Relaxed point defects in Cd2GeAs4 (Pnma)

Each is one defect in a periodic cell, named by the atoms that it adds and removes. Nearby atoms may have rearranged, and its site needn't be the most stable one. Unless it was free, the lattice is the bulk crystal's, which may come from another functional.

One interstitial C atom (As32CCd16Ge8, charge -2), loosely relaxed in r2SCAN:
57
Lattice="7.2921 -7.4665 0 -7.2921 -7.4665 0 0 0 -12.738" pbc="T T T"
As -0.731 -9.349 -12.278
As -0.759 -1.675 -12.194
C -3.189 -4.822 -11.978
Ge 4.105 -9.095 -11.77
Ge -3.096 -9.354 -11.735
As 4.36 -5.583 -11.743
Cd 0.36 -7.143 -11.193
Cd 0.604 -3.795 -11.159
Cd 0.566 -11.351 -11.121
Cd -6.501 -7.172 -11.084
As 3.183 -11.078 -10.817
As -2.285 -6.003 -10.831
As 3.09 -7.262 -10.557
As 3.254 -3.777 -10.575
As -3.982 -7.687 -10.274
As -0.349 -11.303 -8.611
As 6.981 -7.405 -8.615
As -0.27 -3.805 -8.611
As -0.235 -7.448 -8.545
Cd -2.92 -4.266 -8.46
Cd -3.02 -11.335 -8.063
Cd 4.293 -7.336 -8.118
Cd -2.813 -7.579 -7.866
As 0.795 -13.079 -7.386
Ge 0.66 -9.402 -7.424
Ge 0.627 -1.874 -7.395
As 0.827 -5.596 -7.336
As 3.045 -9.518 -7.048
As -4.339 -9.398 -6.665
As -2.979 -5.576 -5.968
As 4.306 -5.614 -5.932
Ge -0.62 -13.096 -5.364
As -0.801 -9.386 -5.431
As -0.826 -1.878 -5.397
Ge -0.631 -5.609 -5.343
Cd 2.99 -7.743 -4.888
Cd 2.968 -10.997 -4.795
Cd -4.302 -7.524 -4.608
Cd 2.859 -3.682 -4.649
As 0.304 -11.171 -4.166
As -6.99 -7.56 -4.166
As 0.326 -7.586 -4.216
As 0.223 -3.675 -4.097
As 3.977 -7.346 -2.358
As -3.376 -3.479 -2.326
As -3.326 -10.993 -2.243
As -3.25 -7.315 -2.104
Cd -0.697 -11.039 -1.675
Cd -0.611 -7.635 -1.691
Cd 6.595 -7.549 -1.672
Cd -0.827 -3.418 -1.564
As 2.827 -9.111 -1.133
Ge 3.027 -5.469 -1.077
As -4.445 -9.168 -1.032
Ge -4.101 -5.329 -0.871
As 0.752 -13.025 -0.554
As 0.637 -5.479 -0.623

One interstitial C atom (As32CCd16Ge8, charge -1, atomic moments summing to 0.5 μB), loosely relaxed in r2SCAN:
57
Lattice="7.2921 -7.4665 0 -7.2921 -7.4665 0 0 0 -12.738" pbc="T T T"
As -0.697 -9.315 -12.279
As -0.733 -1.744 -12.227
C -3.428 -4.917 -11.871
Ge 4.13 -9.104 -11.825
As 4.4 -5.595 -11.761
Ge -3.055 -9.408 -11.749
Cd 0.472 -7.156 -11.173
Cd 0.513 -11.361 -11.107
Cd -6.522 -7.223 -11.112
Cd 0.654 -3.833 -11.146
As 3.142 -11.006 -10.753
As -2.352 -5.979 -10.775
As 3.169 -7.288 -10.559
As 3.296 -3.817 -10.567
As -3.975 -7.715 -10.342
As -0.341 -11.291 -8.596
As -0.244 -7.43 -8.568
As 6.997 -7.393 -8.627
As -0.279 -3.794 -8.619
Cd -2.954 -4.143 -8.378
Cd -3.009 -11.34 -8.052
Cd 4.323 -7.335 -8.099
Cd -2.838 -7.509 -7.887
As 0.813 -13.072 -7.392
Ge 0.659 -9.378 -7.427
As 0.827 -5.589 -7.359
Ge 0.617 -1.861 -7.407
As 3.039 -9.475 -6.992
As -4.339 -9.371 -6.724
As -2.981 -5.573 -5.949
As 4.32 -5.608 -5.93
Ge -0.606 -13.085 -5.369
As -0.804 -9.367 -5.436
Ge -0.625 -5.602 -5.361
As -0.83 -1.872 -5.407
Cd 2.965 -7.697 -4.862
Cd 2.98 -11.003 -4.749
Cd 2.905 -3.639 -4.677
Cd -4.308 -7.526 -4.608
As 0.311 -11.148 -4.181
As -6.99 -7.558 -4.176
As 0.31 -7.568 -4.21
As 0.258 -3.667 -4.143
As 3.986 -7.379 -2.371
As -3.315 -11.012 -2.254
As -3.35 -3.538 -2.265
As -3.298 -7.327 -2.07
Cd -0.684 -10.981 -1.703
Cd -0.652 -7.602 -1.699
Cd 6.594 -7.575 -1.687
Cd -0.748 -3.437 -1.645
As 2.825 -9.14 -1.151
Ge 3.05 -5.498 -1.09
As -4.439 -9.217 -1.014
Ge -4.212 -5.366 -0.859
As 0.659 -5.503 -0.616
As 0.669 -13.014 -0.545

One interstitial C atom (As32CCd16Ge8, charge +1, atomic moments summing to 0.5 μB), loosely relaxed in r2SCAN:
57
Lattice="7.2921 -7.4665 0 -7.2921 -7.4665 0 0 0 -12.738" pbc="T T T"
As -0.635 -9.333 -12.355
As -0.664 -1.935 -12.258
As -2.86 -5.716 -11.759
Ge -3.012 -9.418 -11.749
Ge 4.259 -9.405 -11.722
As 4.399 -5.718 -11.736
Cd -6.43 -7.465 -11.159
Cd 0.694 -7.312 -11.114
Cd 0.732 -3.91 -11.085
Cd 0.787 -11.019 -10.767
As 3.39 -11.357 -10.52
As -3.87 -7.515 -10.462
As 3.309 -7.51 -10.489
As 3.372 -3.865 -10.521
As 7.044 -7.332 -8.668
As -0.216 -7.363 -8.587
As -0.282 -3.786 -8.606
As -0.326 -11.183 -8.449
Cd -2.995 -11.377 -8.01
Cd -2.847 -7.327 -7.983
Cd 4.411 -7.304 -8.027
Cd -2.927 -3.917 -8.004
As 0.859 -13.029 -7.373
As 0.876 -5.548 -7.366
Ge 0.59 -1.818 -7.437
Ge 0.666 -9.268 -7.329
As -4.337 -9.324 -6.894
As 3.038 -9.329 -6.832
As -2.919 -5.624 -5.858
As 4.34 -5.604 -5.875
Ge -0.584 -13.032 -5.368
As -0.836 -1.817 -5.408
As -0.773 -9.246 -5.35
Ge -0.55 -5.571 -5.347
Cd 2.887 -3.568 -4.778
Cd 3.039 -11.035 -4.697
Cd -4.315 -7.656 -4.737
Cd 3.069 -7.654 -4.64
As 0.359 -11.092 -4.205
As -6.958 -7.508 -4.201
As 0.398 -7.479 -4.132
As 0.257 -3.608 -4.147
As -3.424 -11.189 -2.286
As -3.293 -7.655 -2.258
As 4.14 -7.613 -2.186
As -3.428 -3.804 -2.162
Cd -0.856 -10.814 -1.923
Cd -0.667 -7.556 -1.706
Cd -0.777 -3.645 -1.66
Cd 6.916 -7.709 -1.648
Ge 3.081 -5.691 -1.074
As -4.457 -9.394 -1.011
As 2.867 -9.358 -1.004
Ge -4.313 -5.833 -1.008
C -6.154 -6.306 -0.526
As 0.713 -5.611 -0.499
As -0.126 -12.541 -0.004

One interstitial C atom (As32CCd16Ge8, charge +3, atomic moments summing to 0.6 μB), loosely relaxed in r2SCAN:
57
Lattice="7.2921 -7.4665 0 -7.2921 -7.4665 0 0 0 -12.738" pbc="T T T"
As -0.704 -9.268 -12.313
As -0.702 -1.931 -12.313
Ge -3.047 -9.355 -11.72
Ge 4.247 -9.31 -11.718
As 4.458 -5.602 -11.683
As -2.903 -5.599 -11.57
Cd 0.387 -11.408 -11.214
Cd -6.909 -7.257 -11.213
Cd 0.7 -7.284 -11.13
Cd 0.702 -3.914 -11.13
As 3.313 -7.406 -10.491
As 3.315 -3.796 -10.493
As 3.056 -11.449 -10.274
As -4.24 -7.217 -10.276
C -4.932 -5.6 -9.354
As -0.288 -11.235 -8.666
As 7.007 -7.439 -8.664
As -0.26 -7.394 -8.64
As -0.258 -3.806 -8.64
Cd -2.908 -11.323 -8.052
Cd 4.386 -7.344 -8.052
Cd -2.81 -7.412 -7.912
Cd -2.808 -3.785 -7.912
As 1.086 -13.068 -7.778
Ge 0.615 -9.327 -7.42
As 0.833 -5.6 -7.392
Ge 0.616 -1.877 -7.415
As -4.327 -9.35 -6.78
As 2.964 -9.316 -6.78
As 4.291 -5.6 -5.96
As -2.93 -5.599 -5.902
As -0.847 -9.324 -5.437
Ge -0.574 -5.601 -5.365
As -0.845 -1.878 -5.431
Ge -0.719 -13.064 -5.162
Cd 2.976 -11.066 -4.665
Cd -4.316 -7.6 -4.664
Cd 2.938 -7.616 -4.651
Cd 2.94 -3.584 -4.651
As 0.3 -11.115 -4.225
As 0.284 -7.554 -4.179
As -6.991 -7.547 -4.224
As 0.286 -3.649 -4.178
As -3.317 -11.129 -2.201
As -3.339 -7.512 -2.182
As 3.975 -7.537 -2.2
As -3.339 -3.69 -2.183
Cd -0.683 -10.981 -1.724
Cd 6.609 -7.685 -1.724
Cd -0.692 -7.61 -1.716
Cd -0.692 -3.588 -1.716
As -4.484 -9.324 -1.008
As 2.811 -9.345 -1.006
Ge 3.072 -5.6 -0.995
Ge -4.233 -5.6 -0.944
As 0.646 -13.067 -0.586
As 0.678 -5.599 -0.519
